Relaxed structures from a DFT study of MoCl5 adsorbed on W(110), with half a layer of O in threefold hollows (2×1)

They can include metastable forms and reference structures, such as a clean host or a free molecule. Learned potentials proposed many of the starting structures, and made any amorphous part.

A slab (Cl5MoO8W64, net moment 2.1 μB), relaxed in r2SCAN+rVV10 with the first 32 atoms held:
78
Lattice="10.9511 0 0 -3.6504 10.3248 0 0 0 29" pbc="T T F"
W 0.913 1.291 5
W 3.65 1.291 5
W 6.388 1.291 5
W 9.126 1.291 5
W 0 3.872 5
W 2.738 3.872 5
W 5.476 3.872 5
W 8.213 3.872 5
W -0.913 6.453 5
W 1.825 6.453 5
W 4.563 6.453 5
W 7.301 6.453 5
W -1.825 9.034 5
W 0.913 9.034 5
W 3.65 9.034 5
W 6.388 9.034 5
W 0 0 7.235
W 2.738 0 7.235
W 5.476 0 7.235
W 8.213 0 7.235
W -0.913 2.581 7.235
W 1.825 2.581 7.235
W 4.563 2.581 7.235
W 7.301 2.581 7.235
W -1.825 5.162 7.235
W 0.913 5.162 7.235
W 3.65 5.162 7.235
W 6.388 5.162 7.235
W -2.738 7.744 7.235
W 0 7.744 7.235
W 2.738 7.744 7.235
W 5.476 7.744 7.235
W 9.107 1.298 9.45
W 8.201 3.879 9.45
W 7.288 6.47 9.45
W 6.366 9.045 9.448
W 0.903 1.294 9.493
W 3.632 1.308 9.477
W 6.366 1.313 9.508
W 0.004 3.869 9.498
W 2.729 3.876 9.492
W 5.462 3.892 9.512
W -0.912 6.456 9.493
W 1.812 6.458 9.464
W 4.557 6.465 9.498
W -1.833 9.041 9.492
W 0.895 9.045 9.452
W 3.639 9.046 9.494
W 10.844 0.074 11.641
W 9.035 5.241 11.645
W 2.643 7.849 11.647
W 8.118 7.821 11.649
W 5.378 0.074 11.665
W 7.323 2.558 11.707
W 9.943 2.662 11.651
W 0.921 5.139 11.732
W 6.423 5.136 11.697
W 3.571 5.256 11.693
W 0.015 7.719 11.704
W 5.494 7.721 11.702
W -0.91 10.28 11.704
W 4.573 10.301 11.71
W 1.843 2.553 11.769
W 4.478 2.631 11.757
O 1.294 0.829 12.847
O -0.511 6.079 12.844
O -1.402 8.637 12.842
O 6.803 0.905 12.857
O 0.386 3.472 12.87
O 5.984 3.519 12.876
O 5.085 6.087 12.862
O 4.088 8.655 12.851
Cl 3.315 2.585 13.993
Cl 2.387 5.778 13.993
Mo 3.116 4.447 15.837
Cl 5.321 4.189 16.105
Cl 1.81 2.925 16.839
Cl 2.755 6.18 17.255

A slab (Cl5MoO8W64, net moment 2.5 μB), relaxed in r2SCAN+rVV10 with the first 32 atoms held:
78
Lattice="10.9511 0 0 -3.6504 10.3248 0 0 0 29" pbc="T T F"
W 0.913 1.291 5
W 3.65 1.291 5
W 6.388 1.291 5
W 9.126 1.291 5
W 0 3.872 5
W 2.738 3.872 5
W 5.476 3.872 5
W 8.213 3.872 5
W -0.913 6.453 5
W 1.825 6.453 5
W 4.563 6.453 5
W 7.301 6.453 5
W -1.825 9.034 5
W 0.913 9.034 5
W 3.65 9.034 5
W 6.388 9.034 5
W 0 0 7.235
W 2.738 0 7.235
W 5.476 0 7.235
W 8.213 0 7.235
W -0.913 2.581 7.235
W 1.825 2.581 7.235
W 4.563 2.581 7.235
W 7.301 2.581 7.235
W -1.825 5.162 7.235
W 0.913 5.162 7.235
W 3.65 5.162 7.235
W 6.388 5.162 7.235
W -2.738 7.744 7.235
W 0 7.744 7.235
W 2.738 7.744 7.235
W 5.476 7.744 7.235
W 9.112 1.295 9.45
W 1.819 6.459 9.448
W 0.901 9.051 9.45
W 0.904 1.303 9.494
W 3.635 1.305 9.466
W 6.364 1.306 9.502
W -0.022 3.893 9.493
W 2.724 3.887 9.459
W 5.454 3.876 9.506
W 8.203 3.884 9.458
W -0.922 6.467 9.512
W 4.556 6.457 9.485
W 7.303 6.468 9.468
W -1.838 9.048 9.513
W 3.649 9.039 9.489
W 6.378 9.052 9.468
W 9.914 2.634 11.649
W 6.381 5.158 11.624
W 2.665 7.807 11.648
W 5.362 0.089 11.656
W 10.813 0.084 11.705
W 1.79 2.533 11.668
W 4.434 2.64 11.732
W 7.325 2.559 11.686
W 0.899 5.128 11.684
W 3.493 5.226 11.685
W 0.05 7.719 11.689
W 5.484 7.75 11.723
W 8.169 7.805 11.685
W -0.903 10.305 11.707
W 4.536 10.314 11.693
W 9.002 5.222 11.801
O 6.8 0.917 12.839
O 0.389 3.473 12.829
O -1.292 8.654 12.849
O 4.039 8.673 12.842
O 1.369 0.929 12.862
O 5.994 3.489 12.895
O 5.085 6.048 12.918
O -0.388 6.107 12.875
Cl 6.934 8.691 13.661
Cl 3.45 3.862 13.957
Cl 8.138 5.403 14.232
Mo 5.794 4.777 14.567
Cl 6.293 3.059 15.98
Cl 5.231 6.419 16.054

A slab (Cl5MoO8W64, net moment 2 μB), relaxed in rev-vdW-DF2 with the first 32 atoms held:
78
Lattice="10.9873 0 0 -3.6624 10.3589 0 0 0 29.0957" pbc="T T F"
W 0.916 1.295 5.017
W 3.662 1.295 5.017
W 6.409 1.295 5.017
W 9.156 1.295 5.017
W 0 3.885 5.017
W 2.747 3.885 5.017
W 5.494 3.885 5.017
W 8.24 3.885 5.017
W -0.916 6.474 5.017
W 1.831 6.474 5.017
W 4.578 6.474 5.017
W 7.325 6.474 5.017
W -1.831 9.064 5.017
W 0.916 9.064 5.017
W 3.662 9.064 5.017
W 6.409 9.064 5.017
W 0 0 7.259
W 2.747 0 7.259
W 5.494 0 7.259
W 8.24 0 7.259
W -0.916 2.59 7.259
W 1.831 2.59 7.259
W 4.578 2.59 7.259
W 7.325 2.59 7.259
W -1.831 5.179 7.259
W 0.916 5.179 7.259
W 3.662 5.179 7.259
W 6.409 5.179 7.259
W -2.747 7.77 7.259
W 0 7.77 7.259
W 2.747 7.77 7.259
W 5.494 7.77 7.259
W 0.893 1.313 9.537
W 3.638 1.302 9.48
W 6.402 1.3 9.522
W 9.142 1.311 9.499
W -0.019 3.906 9.542
W 2.729 3.894 9.478
W 5.487 3.884 9.521
W 8.227 3.895 9.509
W -0.919 6.489 9.526
W 1.818 6.493 9.477
W 4.58 6.475 9.526
W 7.313 6.479 9.504
W -1.846 9.076 9.528
W 0.896 9.083 9.48
W 3.655 9.072 9.522
W 6.39 9.074 9.483
W 5.379 0.078 11.69
W 10.884 0.077 11.707
W 1.838 2.567 11.74
W 7.304 2.553 11.742
W 4.461 2.678 11.683
W 0.945 5.162 11.729
W 9.085 5.245 11.74
W 3.573 5.268 11.686
W 5.501 7.748 11.744
W 0.012 7.751 11.732
W 2.646 7.856 11.683
W 8.141 7.889 11.692
W -0.91 10.343 11.746
W 4.581 10.324 11.735
W 9.953 2.663 11.781
W 6.421 5.163 11.789
O 1.333 0.911 12.905
O 6.812 0.88 12.883
O 5.889 3.449 12.905
O 0.51 3.544 12.916
O -0.393 6.12 12.903
O 4.97 6.105 12.9
O -1.393 8.689 12.897
O 4.088 8.677 12.89
Cl 7.88 5.581 13.931
Cl 9.103 2.374 14.301
Mo 8.599 3.971 15.928
Cl -0.897 5.596 16.342
Cl 6.47 4.311 16.558
Cl 9.194 2.558 17.605

A slab (Cl5MoO8W64, net moment 2 μB), relaxed in vdW-DF2 with the first 32 atoms held:
78
Lattice="11.2424 0 0 -3.7475 10.5994 0 0 0 29.7714" pbc="T T F"
W 0.937 1.325 5.133
W 3.747 1.325 5.133
W 6.558 1.325 5.133
W 9.369 1.325 5.133
W 0 3.975 5.133
W 2.811 3.975 5.133
W 5.622 3.975 5.133
W 8.431 3.975 5.133
W -0.937 6.625 5.133
W 1.873 6.625 5.133
W 4.684 6.625 5.133
W 7.495 6.625 5.133
W -1.874 9.274 5.133
W 0.937 9.274 5.133
W 3.747 9.274 5.133
W 6.558 9.274 5.133
W 0 0 7.428
W 2.811 0 7.428
W 5.622 0 7.428
W 8.431 0 7.428
W -0.937 2.65 7.428
W 1.873 2.65 7.428
W 4.684 2.65 7.428
W 7.495 2.65 7.428
W -1.874 5.299 7.428
W 0.937 5.299 7.428
W 3.747 5.299 7.428
W 6.558 5.299 7.428
W -2.811 7.95 7.428
W 0 7.95 7.428
W 2.811 7.95 7.428
W 5.622 7.95 7.428
W 3.723 1.333 9.701
W 6.552 1.332 9.747
W 9.353 1.34 9.716
W 2.792 3.984 9.701
W 5.613 3.977 9.746
W 8.414 3.989 9.728
W 1.859 6.64 9.701
W 7.486 6.629 9.73
W 0.918 9.294 9.702
W 3.742 9.284 9.748
W 6.538 9.284 9.704
W 0.923 1.338 9.757
W -0.023 3.996 9.768
W -0.939 6.637 9.757
W 4.689 6.626 9.751
W -1.884 9.286 9.752
W 5.501 0.082 11.966
W 11.131 0.075 11.978
W 1.899 2.615 12.018
W 7.497 2.604 12.016
W 4.556 2.737 11.957
W 10.175 2.738 12.012
W 0.986 5.275 12.011
W 9.276 5.345 12.043
W 3.642 5.389 11.961
W 0.034 7.921 12.01
W 5.646 7.921 12.021
W 2.698 8.04 11.957
W 8.32 8.077 11.963
W -0.907 10.575 12.025
W 4.714 10.562 12.018
W 6.587 5.274 12.065
O 1.361 0.921 13.179
O 6.984 0.902 13.161
O 6.025 3.516 13.176
O 0.488 3.6 13.178
O 5.088 6.236 13.175
O -0.399 6.258 13.18
O -1.42 8.881 13.172
O 4.187 8.873 13.168
Cl 8.092 5.672 14.325
Cl 9.338 2.362 15.036
Mo 9.114 4.077 16.616
Cl -0.546 5.731 16.578
Cl 7.018 4.606 17.366
Cl 9.874 2.854 18.416

A slab (Cl5MoO8W64, net moment 2.2 μB), relaxed in rev-vdW-DF2 with the first 32 atoms held:
78
Lattice="10.9873 0 0 -3.6624 10.3589 0 0 0 29.0957" pbc="T T F"
W 0.916 1.295 5.017
W 3.662 1.295 5.017
W 6.409 1.295 5.017
W 9.156 1.295 5.017
W 0 3.885 5.017
W 2.747 3.885 5.017
W 5.494 3.885 5.017
W 8.24 3.885 5.017
W -0.916 6.474 5.017
W 1.831 6.474 5.017
W 4.578 6.474 5.017
W 7.325 6.474 5.017
W -1.831 9.064 5.017
W 0.916 9.064 5.017
W 3.662 9.064 5.017
W 6.409 9.064 5.017
W 0 0 7.259
W 2.747 0 7.259
W 5.494 0 7.259
W 8.24 0 7.259
W -0.916 2.59 7.259
W 1.831 2.59 7.259
W 4.578 2.59 7.259
W 7.325 2.59 7.259
W -1.831 5.179 7.259
W 0.916 5.179 7.259
W 3.662 5.179 7.259
W 6.409 5.179 7.259
W -2.747 7.77 7.259
W 0 7.77 7.259
W 2.747 7.77 7.259
W 5.494 7.77 7.259
W 0.915 1.302 9.536
W 3.663 1.301 9.498
W 6.404 1.302 9.527
W 9.16 1.309 9.475
W -0.009 3.886 9.508
W 2.732 3.901 9.495
W 5.474 3.901 9.532
W 8.226 3.904 9.461
W -0.921 6.479 9.515
W 1.815 6.478 9.504
W 4.554 6.489 9.547
W 7.299 6.488 9.479
W -1.857 9.087 9.53
W 0.906 9.078 9.5
W 3.639 9.075 9.527
W 6.393 9.081 9.488
W 4.57 10.348 11.649
W 1.851 2.573 11.74
W 7.361 2.591 11.703
W 4.503 2.66 11.698
W 9.999 2.716 11.655
W 6.435 5.162 11.729
W 9.052 5.269 11.683
W -0.054 7.747 11.718
W 2.578 7.803 11.727
W 5.483 7.75 11.739
W 8.093 7.86 11.684
W -0.934 10.334 11.73
W 5.329 0.011 11.82
W 10.85 0.066 11.835
W 0.902 5.169 11.767
W 3.594 5.201 11.755
O 1.435 0.954 12.921
O 6.978 0.97 12.944
O 0.437 3.474 12.909
O 5.966 3.499 12.883
O -0.556 6.103 12.888
O 5.099 6.099 12.904
O -1.437 8.676 12.889
O 4.105 8.73 12.958
Cl 2.358 6.048 13.729
Cl 10.004 0.228 14.251
Cl 1.506 9.701 14.298
Mo 3.94 10.116 14.589
Cl 7.359 1.524 16.007
Cl 4.321 8.421 16.064

A slab (Cl5MoO8W64, net moment 2.3 μB), relaxed in vdW-DF2 with the first 32 atoms held:
78
Lattice="11.2424 0 0 -3.7475 10.5994 0 0 0 29.7714" pbc="T T F"
W 0.937 1.325 5.133
W 3.747 1.325 5.133
W 6.558 1.325 5.133
W 9.369 1.325 5.133
W 0 3.975 5.133
W 2.811 3.975 5.133
W 5.622 3.975 5.133
W 8.431 3.975 5.133
W -0.937 6.625 5.133
W 1.873 6.625 5.133
W 4.684 6.625 5.133
W 7.495 6.625 5.133
W -1.874 9.274 5.133
W 0.937 9.274 5.133
W 3.747 9.274 5.133
W 6.558 9.274 5.133
W 0 0 7.428
W 2.811 0 7.428
W 5.622 0 7.428
W 8.431 0 7.428
W -0.937 2.65 7.428
W 1.873 2.65 7.428
W 4.684 2.65 7.428
W 7.495 2.65 7.428
W -1.874 5.299 7.428
W 0.937 5.299 7.428
W 3.747 5.299 7.428
W 6.558 5.299 7.428
W -2.811 7.95 7.428
W 0 7.95 7.428
W 2.811 7.95 7.428
W 5.622 7.95 7.428
W 3.75 1.332 9.72
W 9.374 1.338 9.691
W -0.007 3.978 9.733
W 2.796 3.993 9.717
W 8.414 3.993 9.683
W -0.939 6.63 9.739
W 1.859 6.63 9.728
W 7.469 6.638 9.701
W 0.927 9.291 9.723
W 6.545 9.292 9.706
W 0.938 1.333 9.76
W 6.554 1.333 9.755
W 5.601 3.994 9.76
W 4.664 6.638 9.774
W -1.898 9.298 9.754
W 3.726 9.285 9.754
W 10.22 2.779 11.922
W 4.698 10.583 11.91
W 1.909 2.62 12.015
W 7.545 2.636 11.985
W 4.597 2.726 11.972
W 0.945 5.278 12.042
W 3.663 5.319 12.04
W 6.601 5.272 12.011
W 9.253 5.383 11.956
W -0.032 7.913 11.995
W 5.625 7.924 12.018
W 2.633 7.992 11.998
W 8.268 8.04 11.954
W -0.938 10.563 12.004
W 5.438 0.009 12.097
W 11.089 0.059 12.105
O 1.469 0.964 13.192
O 7.179 0.959 13.24
O 0.441 3.538 13.178
O 6.107 3.566 13.167
O -0.57 6.228 13.159
O 5.224 6.239 13.182
O -1.467 8.86 13.159
O 4.196 8.945 13.242
Cl 2.429 6.13 14.128
Cl 10.24 0.182 14.647
Cl 1.49 9.982 14.691
Mo 3.994 10.33 14.999
Cl 7.505 1.548 16.422
Cl 4.352 8.57 16.467
